Relaxed structures from a DFT study of a Ga vacancy near the interface of Al2O3 on GaN(0001)

They can include metastable forms and reference structures, such as a clean host or a free molecule. Learned potentials proposed many of the starting structures, and made any amorphous part.

A periodic cell (Al52Ga74H4N75O79, charge +4, net moment 1 μB), relaxed in r2SCAN:
284
Lattice="11.4785 0 0 -0.4415 11.47 0 -0.3313 -0.3754 23.6772" pbc="T T T"
N 2.504 4.002 0.007
N 4.72 6.288 0.035
N 0.793 10.088 0.023
N 10.931 4.778 0.093
N 7.853 5.471 0.118
N 0.339 1.685 0.182
N 8.717 2.462 0.15
N 1.68 7.062 0.207
N 6.96 8.558 0.155
N 3.915 9.387 0.152
N 6.529 0.202 0.26
N 10.036 7.83 0.28
N 9.145 10.886 0.283
Ga 4.274 4.505 0.41
Ga 6.535 6.743 0.399
Ga 2.161 2.189 0.672
Ga 1.206 5.256 0.729
Ga 2.54 10.624 0.73
Ga 5.121 1.419 0.817
Ga 10.484 3.002 0.758
Ga 7.417 3.745 0.816
Ga 9.596 6.016 0.787
Ga 3.464 7.603 0.786
Ga 0.346 8.356 0.814
Ga 5.655 9.84 0.808
Ga 10.969 11.325 0.777
Ga 8.303 0.721 0.872
Ga 8.699 9.081 0.875
N 5.529 3.313 0.973
N 2.168 2.185 2.655
N 10.568 2.956 2.719
N 1.262 5.26 2.692
N 9.642 6.026 2.747
N 3.439 7.589 2.691
N 5.665 9.818 2.75
N 2.552 10.607 2.697
N 10.982 11.347 2.724
N 8.315 0.655 2.8
N 5.196 1.284 2.773
N 7.565 3.692 2.783
N 0.373 8.302 2.752
N 8.744 9.056 2.803
N 6.184 6.659 2.944
N 5.151 6.199 3.08
Ga 5.836 3.017 3.227
Ga 6.554 0.12 3.441
Ga 3.433 0.873 3.409
Ga 0.369 1.64 3.371
Ga 8.852 2.393 3.444
Ga 10.968 4.74 3.396
Ga 1.748 7.046 3.384
Ga 10.109 7.803 3.422
Ga 3.873 9.315 3.374
Ga 0.825 10.077 3.402
Ga 9.233 10.871 3.418
Ga 2.241 3.869 3.48
Ga 8.086 5.316 3.524
Ga 7.031 8.805 3.525
N 5.652 3.221 5.178
N 3.428 0.921 5.333
N 0.371 1.681 5.314
N 2.547 3.97 5.32
N 10.97 4.741 5.335
N 1.682 7.034 5.325
N 3.887 9.354 5.319
N 0.804 10.093 5.339
N 9.212 10.863 5.35
N 6.554 0.153 5.359
N 8.776 2.445 5.366
N 7.884 5.519 5.365
N 10.085 7.797 5.351
N 6.993 8.583 5.38
N 4.784 6.289 5.579
Ga 5.199 1.429 5.949
Ga 4.338 4.448 5.916
Ga 8.322 0.653 6.018
Ga 2.113 2.158 6.029
Ga 10.544 2.952 6.023
Ga 7.417 3.702 5.973
Ga 1.237 5.285 6.032
Ga 9.672 6.029 6.031
Ga 6.591 6.806 6.023
Ga 3.412 7.598 5.981
Ga 0.371 8.318 6.008
Ga 8.8 9.088 6.032
Ga 5.624 9.864 6.028
Ga 2.554 10.61 6.007
Ga -0.501 11.368 6.019
N 4.331 4.493 7.849
N 8.313 0.656 7.942
N 5.195 1.449 7.88
N 7.425 3.728 7.894
N 9.633 6.013 7.943
N 6.572 6.813 7.928
N 3.434 7.574 7.914
N 0.364 8.306 7.944
N 8.785 9.084 7.948
N 5.645 9.871 7.94
N 2.549 10.621 7.935
N -0.057 -0.102 7.955
N 2.111 2.195 7.951
N 10.542 2.947 7.956
N 1.237 5.257 7.965
Ga 5.651 3.221 8.522
Ga 4.779 6.295 8.497
Ga 6.526 0.203 8.587
Ga 3.444 0.923 8.602
Ga 8.757 2.442 8.562
Ga 2.586 3.972 8.563
Ga 10.928 4.738 8.617
Ga 7.867 5.513 8.588
Ga 1.687 7.056 8.609
Ga 10.09 7.786 8.624
Ga 7.001 8.62 8.563
Ga 3.872 9.359 8.581
Ga 0.805 10.077 8.639
Ga 9.218 10.875 8.617
Ga 0.364 1.657 8.661
N 5.645 3.251 10.428
N 4.79 6.321 10.402
N 6.492 0.251 10.523
N 3.412 0.923 10.541
N 8.754 2.451 10.484
N 2.616 3.975 10.504
N 7.83 5.528 10.525
N 7.004 8.661 10.472
N 3.862 9.369 10.5
N 9.228 10.886 10.544
N 0.359 1.632 10.632
N 10.896 4.742 10.568
N 1.707 7.03 10.569
N 10.085 7.757 10.556
N 0.809 10.02 10.586
Ga 1.244 5.218 11.021
Ga 10.49 2.925 11.149
Ga 7.407 3.716 11.055
Ga 4.392 4.559 11.067
Ga 6.517 6.857 11.085
Ga 3.499 7.579 11.108
Ga 8.786 9.111 11.119
Ga 5.645 9.917 11.077
Ga 8.29 0.669 11.196
Ga 5.149 1.526 11.19
Ga 2.137 2.211 11.211
Ga 2.545 10.61 11.218
Ga 9.552 6.023 11.282
Ga 0.353 8.244 11.275
Ga -0.501 11.272 11.318
H 8.328 0.62 12.727
O 1.136 5.047 12.847
O 6.577 7.372 12.841
O 4.751 2.001 12.941
O 7.33 3.368 12.871
O 4.827 4.817 12.878
O 3.869 7.479 12.904
O 9.069 8.97 12.94
O 5.338 9.97 12.881
O 1.822 2.464 13.036
O 10.407 3.017 13.074
O 9.044 6.148 13.118
O -0.25 10.72 13.105
O 2.556 10.842 13.09
O 0.237 7.876 13.169
Al 5.614 3.354 13.71
Al 8.128 7.675 13.666
Al 0.516 3.609 13.78
Al 5.283 8.354 13.807
Al 8.751 2.908 13.864
Al 4.022 6.029 13.936
Al 0.856 6.404 13.936
Al 4.165 10.856 13.92
Al 10.567 9.213 14.079
Al 1.127 11.167 14.307
Al 2.852 2.431 14.495
O 8.636 1.353 14.748
O -0.285 5.261 14.818
O 2.423 6.218 14.79
O 4.075 3.715 14.93
Al 9.363 5.753 14.872
O 6.951 8.626 14.853
O 5.52 0.47 14.965
O 4.231 9.403 14.968
O 5.077 6.84 15.076
O 9.68 7.637 15.098
O 0.386 0.804 15.175
O 3.017 0.772 15.201
O 6.61 3.01 15.217
O 8.99 4.029 15.165
O 0.714 9.659 15.248
O 9.43 10.251 15.233
Al 10.116 0.507 15.368
O 1.348 3.168 15.355
Al 6.997 1.198 15.553
O 7.568 5.984 15.587
Al 7.935 9.655 15.935
Al 6.499 7.319 16.11
Al 7.474 4.264 16.211
Al 4.48 0.841 16.429
Al 2.404 6.519 16.523
O 7.226 11.114 16.543
Al 0.576 1.999 16.589
Al -0.16 5.073 16.611
Al 4.332 4.013 16.651
Al 4.052 9.167 16.651
O 10.289 1.459 16.849
O 2.567 8.238 16.897
Al 0.97 9.15 16.901
O 9.734 5.846 16.979
O 0.744 6.483 16.95
Al 9.626 7.637 16.976
O 3.773 2.405 17.148
O 7.97 8.283 17.081
O 6.098 1.462 17.171
O 5.905 4.664 17.231
O 5.315 8.068 17.347
O 3.938 10.777 17.441
O -0.01 3.577 17.518
O 3.229 5.235 17.451
O 10.771 8.911 17.461
O 8.45 3.852 17.757
Al 7.096 0.389 18.039
Al 9.479 2.464 18.017
O 1.494 1.396 18.096
O 1.552 9.897 18.506
Al 3.056 2.251 18.717
Al 9.051 5.398 18.662
O 8.416 1.214 18.779
Al 5.887 4.741 18.996
O 9.675 7.24 19.045
Al 5.062 7.732 19.052
Al 10.236 9.304 19.128
Al 1.486 -0.016 19.244
O 5.863 10.833 19.237
Al 2.888 5.32 19.318
Al 4.048 10.694 19.32
O 4.824 3.364 19.436
Al 0.239 3.474 19.371
O 2.098 3.641 19.387
O 3.737 8.843 19.449
O 8.657 10.158 19.371
O -0.662 11.036 19.357
O 10.506 2.203 19.487
O 10.645 4.953 19.512
O 4.645 6.059 19.506
O 1.651 6.649 19.471
O 3.372 0.686 19.606
Al 1.927 8.458 19.641
Al 9.807 0.515 19.675
O 7.478 5.241 19.665
Al -0.214 6.682 19.818
Al 7.077 9.744 19.848
O 6.506 8.128 19.918
O 0.101 8.526 20.098
Al 5.209 2.959 21.096
O 1.592 -0.234 21.164
O 2.998 5.137 21.242
O 0.49 3.581 21.305
O 3.982 10.669 21.304
O 9.256 0.655 21.425
O 6.603 2.077 21.523
Al 7.561 5.106 21.531
O 2.037 8.671 21.465
O 3.555 2.364 21.619
O 8.885 3.847 21.581
O 5.764 4.693 21.585
O 10.768 6.321 21.57
O 7.205 9.786 21.638
Al 3.206 0.498 21.663
Al 2.21 3.63 21.739
O 4.845 7.679 21.728
O 9.989 9.264 21.746
Al 0.469 9.605 21.744
Al 4.455 5.935 21.752
O 7.971 6.883 21.75
Al 6.629 8.102 21.814
Al 8.278 2.127 21.936
Al 10.563 4.516 21.853
Al 3.663 9.046 21.963
Al 9.607 7.525 22.121
Al 8.741 10.49 22.131
H -0.009 1.291 22.837
H 6.206 -0.169 22.914
H 1.335 6.725 22.864
N 3.112 0.535 23.658

A periodic cell (Al52Ga74H4N75O79, charge +3), relaxed in r2SCAN:
284
Lattice="11.4785 0 0 -0.4415 11.47 0 -0.3313 -0.3754 23.6772" pbc="T T T"
N 2.478 3.999 0.013
N 0.775 10.09 0.031
N 10.9 4.777 0.096
N 7.793 5.493 0.12
N 0.316 1.678 0.186
N 8.696 2.453 0.161
N 4.686 6.268 0.168
N 1.647 7.065 0.207
N 6.917 8.496 0.224
N 3.891 9.381 0.172
N 6.512 0.18 0.275
N 10.01 7.833 0.293
N 9.123 10.874 0.302
Ga 4.233 4.494 0.507
Ga 2.14 2.184 0.663
Ga 1.175 5.263 0.722
Ga 2.524 10.622 0.739
Ga 5.112 1.403 0.823
Ga 10.462 3 0.762
Ga 7.411 3.759 0.827
Ga 9.547 6.016 0.788
Ga 6.456 6.702 0.838
Ga 0.316 8.356 0.821
Ga 5.641 9.812 0.844
Ga 10.944 11.319 0.789
Ga 8.282 0.713 0.887
Ga 3.422 7.603 0.853
Ga 8.651 9.064 0.904
N 5.517 3.293 0.985
N 2.157 2.2 2.65
N 10.56 2.959 2.72
N 1.222 5.28 2.686
N 9.617 6.031 2.747
N 3.369 7.622 2.717
N 2.528 10.637 2.705
N 10.954 11.351 2.735
N 8.303 0.661 2.812
N 5.2 1.278 2.783
N 7.573 3.709 2.79
N 0.325 8.323 2.759
N 8.686 9.046 2.829
N 5.652 9.8 2.782
N 6.388 6.668 2.959
Ga 5.842 3.032 3.186
Ga 3.85 9.314 3.342
Ga 6.554 0.084 3.44
Ga 3.433 0.893 3.394
Ga 0.356 1.645 3.361
Ga 8.835 2.413 3.435
Ga 2.224 3.899 3.439
Ga 10.922 4.754 3.381
Ga 1.715 7.073 3.35
Ga 10.066 7.811 3.403
Ga 0.806 10.088 3.391
Ga 9.189 10.845 3.413
Ga 7.954 5.439 3.461
Ga 6.936 8.572 3.483
N 5.333 5.997 3.599
N 5.186 6.12 4.867
N 5.686 3.199 5.168
N 3.442 0.943 5.328
N 0.392 1.696 5.31
N 2.572 4 5.282
N 10.998 4.742 5.328
N 1.678 7.038 5.317
N 10.085 7.804 5.35
N 3.905 9.381 5.315
N 0.814 10.103 5.34
N 6.566 0.161 5.364
N 8.798 2.444 5.366
N 7.95 5.501 5.362
N 7.019 8.63 5.394
N 9.231 10.88 5.353
Ga 4.378 4.448 5.805
Ga 5.224 1.436 5.933
Ga 7.451 3.712 5.945
Ga -0.052 -0.083 6.009
Ga 8.335 0.662 6.007
Ga 2.131 2.184 6.008
Ga 10.556 2.959 6.008
Ga 1.249 5.283 6.015
Ga 9.698 6.023 6.012
Ga 6.709 6.843 5.967
Ga 3.26 7.769 6.011
Ga 0.339 8.342 6
Ga 8.804 9.114 6.015
Ga 5.663 9.875 6.018
Ga 2.552 10.657 5.997
N 4.355 4.544 7.743
N 8.327 0.666 7.939
N 5.205 1.465 7.872
N 2.13 2.217 7.935
N 10.556 2.958 7.948
N 7.442 3.737 7.879
N 9.651 6.024 7.937
N 6.572 6.82 7.867
N 3.454 7.581 7.875
N 0.379 8.319 7.941
N 8.802 9.096 7.946
N 5.657 9.888 7.938
N 2.56 10.633 7.929
N -0.041 -0.088 7.952
N 1.25 5.268 7.952
Ga 5.662 3.248 8.478
Ga 2.617 3.998 8.523
Ga 4.806 6.305 8.461
Ga 7.013 8.63 8.539
Ga 6.541 0.222 8.576
Ga 3.458 0.941 8.588
Ga 0.379 1.673 8.65
Ga 8.769 2.452 8.55
Ga 10.938 4.745 8.607
Ga 7.878 5.522 8.558
Ga 1.689 7.058 8.601
Ga 10.098 7.795 8.617
Ga 3.896 9.388 8.572
Ga 0.815 10.092 8.636
Ga 9.231 10.886 8.613
N 5.649 3.268 10.394
N 4.803 6.333 10.369
N 6.505 0.263 10.513
N 3.421 0.93 10.528
N 8.764 2.463 10.475
N 2.635 3.991 10.473
N 7.838 5.541 10.505
N 7.014 8.67 10.455
N 3.872 9.378 10.487
N 9.241 10.896 10.545
N 0.37 1.642 10.624
N 10.907 4.75 10.561
N 1.721 7.038 10.556
N 10.096 7.763 10.552
N 0.819 10.027 10.585
Ga 7.412 3.727 11.037
Ga 1.255 5.222 11.01
Ga 10.499 2.933 11.146
Ga 4.405 4.572 11.052
Ga 6.531 6.871 11.07
Ga 3.514 7.589 11.09
Ga 8.797 9.119 11.113
Ga 5.658 9.93 11.068
Ga 8.302 0.682 11.188
Ga 5.161 1.538 11.165
Ga 2.15 2.224 11.19
Ga 2.554 10.619 11.214
Ga 9.56 6.029 11.275
Ga 0.362 8.249 11.273
Ga -0.488 11.282 11.321
H 8.335 0.638 12.72
O 1.129 5.05 12.836
O 6.591 7.381 12.829
O 4.768 1.989 12.922
O 7.33 3.373 12.854
O 4.823 4.815 12.871
O 3.892 7.495 12.883
O 9.082 8.972 12.936
O 5.344 9.988 12.872
O 1.838 2.472 13.013
O 10.411 3.015 13.073
O 9.054 6.145 13.116
O -0.239 10.726 13.111
O 2.561 10.831 13.085
O 0.243 7.87 13.162
Al 5.617 3.343 13.708
Al 8.143 7.676 13.665
Al 0.524 3.608 13.777
Al 5.301 8.375 13.802
Al 8.745 2.907 13.864
Al 4.041 6.049 13.915
Al 0.858 6.401 13.939
Al 4.168 10.876 13.922
Al 10.575 9.214 14.086
Al 1.136 11.144 14.328
Al 2.861 2.411 14.478
O 8.648 1.347 14.748
O -0.273 5.251 14.827
O 2.443 6.211 14.763
O 6.962 8.631 14.844
O 4.097 3.673 14.927
Al 9.366 5.748 14.88
O 5.533 0.478 14.97
O 4.251 9.418 14.966
O 5.086 6.853 15.065
O 9.669 7.635 15.1
O 3.041 0.75 15.183
O 0.413 0.783 15.217
O 6.632 2.997 15.202
O 8.981 4.033 15.16
O 0.706 9.62 15.246
O 9.439 10.264 15.233
O 1.37 3.148 15.329
Al 10.136 0.522 15.383
Al 7.012 1.194 15.563
O 7.565 5.984 15.602
Al 7.948 9.655 15.932
Al 6.504 7.33 16.115
Al 7.464 4.261 16.214
Al 4.492 0.842 16.442
Al 2.428 6.533 16.496
O 7.232 11.106 16.546
Al 0.6 2.032 16.608
Al -0.136 5.133 16.632
Al 4.308 4 16.653
Al 4.074 9.181 16.654
O 10.297 1.542 16.826
O 0.732 6.615 16.843
O 2.606 8.24 16.879
Al 0.951 9.054 16.895
O 9.74 5.842 16.99
Al 9.61 7.63 16.997
O 7.962 8.285 17.078
O 6.114 1.456 17.181
O 3.767 2.389 17.161
O 5.89 4.631 17.228
O 5.331 8.081 17.349
O 3.173 5.209 17.419
O 0.101 3.643 17.523
O 10.736 8.92 17.463
O 3.955 10.781 17.452
O 8.441 3.854 17.76
Al 9.436 2.451 18.033
Al 7.086 0.354 18.051
O 1.498 1.41 18.12
O 1.53 9.865 18.49
Al 9.023 5.391 18.696
O 8.414 1.184 18.776
Al 3.085 2.257 18.757
Al 5.874 4.734 19.005
O 9.654 7.234 19.043
Al 5.056 7.717 19.057
Al 10.22 9.309 19.137
Al 1.482 -0.033 19.229
Al 2.898 5.332 19.337
Al 4.048 10.672 19.345
O 5.864 10.809 19.262
O -0.677 11.043 19.337
O 4.812 3.341 19.444
Al 0.245 3.486 19.376
O 2.116 3.646 19.435
O 4.628 6.041 19.406
O 1.621 6.638 19.447
O 3.722 8.828 19.445
O 8.637 10.142 19.415
O 10.495 2.216 19.472
O 10.63 4.954 19.514
O 3.374 0.664 19.61
Al 1.913 8.449 19.65
Al 9.799 0.512 19.699
O 7.457 5.218 19.701
Al -0.242 6.682 19.842
Al 7.06 9.708 19.908
O 6.471 8.104 19.964
O 0.081 8.52 20.101
Al 5.188 2.967 21.12
O 1.579 -0.249 21.152
O 0.475 3.596 21.308
O 3.007 5.165 21.273
O 3.963 10.642 21.315
O 9.236 0.648 21.437
O 6.582 2.071 21.525
O 2.017 8.658 21.47
O 3.532 2.356 21.616
O 8.859 3.842 21.602
O 5.716 4.689 21.615
Al 7.516 5.111 21.646
O 10.744 6.321 21.579
Al 3.192 0.485 21.669
Al 2.204 3.645 21.737
O 7.184 9.747 21.692
O 7.965 6.883 21.763
O 4.806 7.639 21.765
O 9.981 9.266 21.755
Al 0.453 9.6 21.758
Al 10.535 4.513 21.866
Al 6.595 8.052 21.919
Al 8.253 2.126 21.955
Al 4.434 5.912 21.954
Al 3.643 9.02 21.994
Al 9.582 7.527 22.141
Al 8.719 10.477 22.155
H -0.035 1.28 22.841
H 6.192 -0.204 22.929
H 1.313 6.737 22.865
N 3.096 0.53 23.657

A periodic cell (Al52Ga74H4N75O79, charge +3), relaxed in r2SCAN:
284
Lattice="11.4785 0 0 -0.4415 11.47 0 -0.3313 -0.3754 23.6772" pbc="T T T"
N 2.514 3.988 0.024
N 7.854 5.47 0.036
N 0.799 10.074 0.038
N 8.724 2.447 0.147
N 10.94 4.766 0.095
N 6.965 8.545 0.145
N 0.346 1.672 0.182
N 4.754 6.247 0.168
N 3.905 9.305 0.248
N 6.53 0.168 0.267
N 1.72 7.055 0.316
N 10.044 7.824 0.29
N 9.154 10.886 0.286
Ga 4.28 4.478 0.504
Ga 2.166 2.17 0.667
Ga 1.2 5.233 0.741
Ga 5.133 1.383 0.822
Ga 10.484 2.99 0.754
Ga 7.442 3.766 0.808
Ga 9.574 6.001 0.791
Ga 6.585 6.739 0.822
Ga 0.337 8.348 0.821
Ga 5.684 9.799 0.839
Ga 2.542 10.589 0.753
Ga 10.966 11.318 0.785
Ga 8.303 0.713 0.875
Ga 3.529 7.51 0.901
Ga 8.682 9.075 0.887
N 5.55 3.267 0.969
N 2.169 2.175 2.655
N 10.566 2.942 2.714
N 1.23 5.252 2.707
N 9.65 6.011 2.745
N 6.628 6.775 2.699
N 2.553 10.559 2.726
N 10.981 11.351 2.733
N 8.31 0.67 2.802
N 5.2 1.263 2.782
N 7.58 3.722 2.773
N 0.366 8.319 2.762
N 8.742 9.096 2.811
N 5.667 9.793 2.779
N 3.517 7.415 2.957
Ga 5.856 3.026 3.152
Ga 6.572 0.08 3.433
Ga 3.439 0.869 3.4
Ga 0.357 1.641 3.367
Ga 8.825 2.432 3.424
Ga 10.897 4.73 3.382
Ga 7.843 5.535 3.365
Ga 1.572 7.014 3.44
Ga 10.047 7.799 3.383
Ga 6.967 8.486 3.377
Ga 3.918 9.365 3.439
Ga 0.802 10.089 3.42
Ga 9.201 10.862 3.405
Ga 2.239 3.873 3.458
N 4.149 6.304 3.587
N 4.305 6.326 4.853
N 5.633 3.25 5.131
N 3.407 0.944 5.329
N 0.35 1.69 5.316
N 2.499 3.971 5.313
N 10.946 4.736 5.332
N 7.863 5.519 5.321
N 10.039 7.809 5.338
N 6.957 8.614 5.338
N 9.193 10.891 5.35
N 6.538 0.177 5.358
N 8.756 2.458 5.359
N 1.588 7.053 5.354
N 3.863 9.413 5.359
N 0.778 10.108 5.356
Ga 4.304 4.461 5.801
Ga 5.188 1.456 5.917
Ga 7.405 3.733 5.92
Ga 11.388 -0.082 6.017
Ga 8.303 0.678 6.004
Ga 2.086 2.172 6.019
Ga 10.515 2.956 6.011
Ga 1.193 5.277 6.032
Ga 9.651 6.021 5.987
Ga 6.815 6.891 6.035
Ga 3.312 7.686 5.953
Ga 0.292 8.35 6.02
Ga 8.765 9.126 5.99
Ga 5.637 9.885 6.013
Ga 2.519 10.656 6.019
N 4.32 4.55 7.74
N 8.294 0.672 7.938
N 5.173 1.476 7.859
N 2.095 2.214 7.945
N 10.522 2.961 7.95
N 7.406 3.744 7.864
N 9.608 6.026 7.921
N 6.539 6.83 7.887
N 3.419 7.584 7.859
N 8.761 9.099 7.928
N 5.628 9.896 7.934
N 2.524 10.639 7.943
N -0.077 -0.086 7.957
N 1.212 5.272 7.962
N 0.337 8.325 7.953
Ga 8.735 2.458 8.546
Ga 5.628 3.256 8.475
Ga 2.581 3.999 8.522
Ga 4.755 6.314 8.46
Ga 6.505 0.232 8.572
Ga 3.429 0.944 8.59
Ga 10.901 4.751 8.606
Ga 7.849 5.512 8.57
Ga 1.665 7.07 8.591
Ga 10.058 7.797 8.613
Ga 6.98 8.655 8.556
Ga 3.858 9.378 8.558
Ga 0.779 10.096 8.644
Ga 9.196 10.889 8.612
Ga 0.342 1.674 8.654
N 5.623 3.27 10.395
N 4.778 6.335 10.368
N 6.473 0.272 10.511
N 3.398 0.932 10.529
N 8.738 2.466 10.473
N 2.611 3.994 10.47
N 7.811 5.543 10.511
N 10.064 7.765 10.549
N 6.987 8.678 10.463
N 3.848 9.379 10.478
N 9.212 10.897 10.546
N 0.34 1.642 10.624
N 10.879 4.754 10.56
N 1.698 7.042 10.552
N 0.791 10.029 10.589
Ga 7.386 3.726 11.039
Ga 1.231 5.227 11.004
Ga 10.474 2.937 11.148
Ga 4.38 4.576 11.053
Ga 6.503 6.875 11.074
Ga 3.489 7.594 11.091
Ga 8.772 9.122 11.122
Ga 5.624 9.939 11.07
Ga 8.272 0.686 11.187
Ga 5.129 1.544 11.173
Ga 2.122 2.225 11.176
Ga 2.531 10.616 11.209
Ga 9.537 6.031 11.279
Ga 0.337 8.247 11.268
Ga -0.514 11.282 11.327
H 8.302 0.64 12.719
O 1.124 5.043 12.831
O 6.581 7.386 12.832
O 4.728 2.006 12.938
O 7.321 3.367 12.854
O 4.82 4.819 12.868
O 3.886 7.502 12.882
O 9.072 8.968 12.941
O 5.323 10 12.874
O 1.833 2.46 12.999
O 10.409 3.015 13.074
O 9.045 6.143 13.12
O -0.254 10.721 13.116
O 2.547 10.819 13.077
O 0.232 7.86 13.156
Al 5.617 3.349 13.718
Al 8.133 7.671 13.67
Al 0.535 3.595 13.776
Al 5.293 8.389 13.804
Al 8.741 2.908 13.87
Al 4.043 6.058 13.912
Al 0.86 6.395 13.935
Al 4.146 10.891 13.937
Al 10.571 9.203 14.091
Al 1.135 11.124 14.323
Al 2.901 2.392 14.433
O 8.667 1.343 14.747
O -0.263 5.249 14.834
O 2.445 6.204 14.758
O 6.963 8.634 14.848
O 4.115 3.667 14.929
Al 9.375 5.749 14.884
O 5.556 0.479 14.966
O 4.248 9.426 14.971
O 5.085 6.859 15.065
O 9.674 7.634 15.102
O 3.08 0.728 15.159
O 0.439 0.766 15.226
O 6.652 2.995 15.2
O 8.988 4.036 15.16
O 0.713 9.599 15.241
O 9.447 10.261 15.239
O 1.403 3.128 15.313
Al 10.158 0.52 15.383
Al 7.032 1.19 15.563
O 7.569 5.984 15.604
Al 7.956 9.655 15.936
Al 6.507 7.33 16.115
Al 7.475 4.259 16.218
Al 4.515 0.839 16.442
Al 2.443 6.527 16.492
O 7.245 11.107 16.55
Al 0.636 2.031 16.604
Al -0.121 5.141 16.638
Al 4.318 3.991 16.655
Al 4.085 9.181 16.66
O 10.324 1.552 16.817
O 0.746 6.627 16.843
O 2.625 8.231 16.876
Al 0.964 9.028 16.891
O 9.751 5.843 16.993
Al 9.617 7.631 17.002
O 7.969 8.283 17.08
O 6.133 1.461 17.179
O 3.783 2.378 17.162
O 5.903 4.619 17.234
O 5.342 8.079 17.349
O 3.186 5.204 17.419
O 0.146 3.649 17.516
O 10.749 8.916 17.462
O 3.973 10.781 17.457
O 8.462 3.853 17.758
Al 9.458 2.451 18.027
Al 7.103 0.361 18.053
O 1.53 1.401 18.126
O 1.549 9.85 18.488
Al 9.043 5.387 18.703
O 8.437 1.186 18.772
Al 3.121 2.246 18.768
Al 5.896 4.72 19.013
O 9.679 7.231 19.05
Al 5.071 7.707 19.056
Al 10.248 9.305 19.137
Al 1.51 -0.046 19.227
Al 2.92 5.324 19.34
O 5.883 10.811 19.26
O -0.647 11.037 19.342
O 4.831 3.321 19.447
Al 0.277 3.48 19.37
O 2.148 3.636 19.44
O 4.649 6.03 19.408
O 1.647 6.631 19.449
O 3.741 8.821 19.441
O 8.666 10.144 19.381
Al 4.073 10.657 19.351
O 10.526 2.212 19.456
O 10.661 4.951 19.506
O 3.405 0.646 19.627
Al 9.829 0.511 19.685
O 7.48 5.21 19.701
Al 1.939 8.441 19.656
Al -0.215 6.675 19.845
Al 7.092 9.707 19.878
O 6.49 8.107 19.951
O 0.111 8.514 20.104
Al 5.217 2.951 21.123
O 1.606 -0.271 21.156
O 0.507 3.584 21.307
O 3.033 5.158 21.282
O 9.277 0.649 21.422
O 3.98 10.605 21.352
O 6.615 2.056 21.516
O 2.038 8.63 21.492
O 3.559 2.336 21.629
O 8.906 3.824 21.573
O 5.742 4.673 21.602
O 10.782 6.313 21.585
Al 3.216 0.461 21.676
Al 2.235 3.633 21.74
Al 7.555 5.101 21.66
O 7.998 6.889 21.738
O 7.22 9.767 21.651
O 4.829 7.63 21.762
O 10.01 9.261 21.752
Al 0.474 9.584 21.758
Al 8.288 2.121 21.94
Al 10.569 4.502 21.866
Al 6.63 8.07 21.888
Al 4.473 5.899 21.95
Al 3.658 8.982 22.038
Al 9.609 7.518 22.136
Al 8.749 10.48 22.139
H -0.008 1.275 22.837
H 6.212 -0.217 22.922
H 1.448 6.751 22.974
N 3.114 0.495 23.671
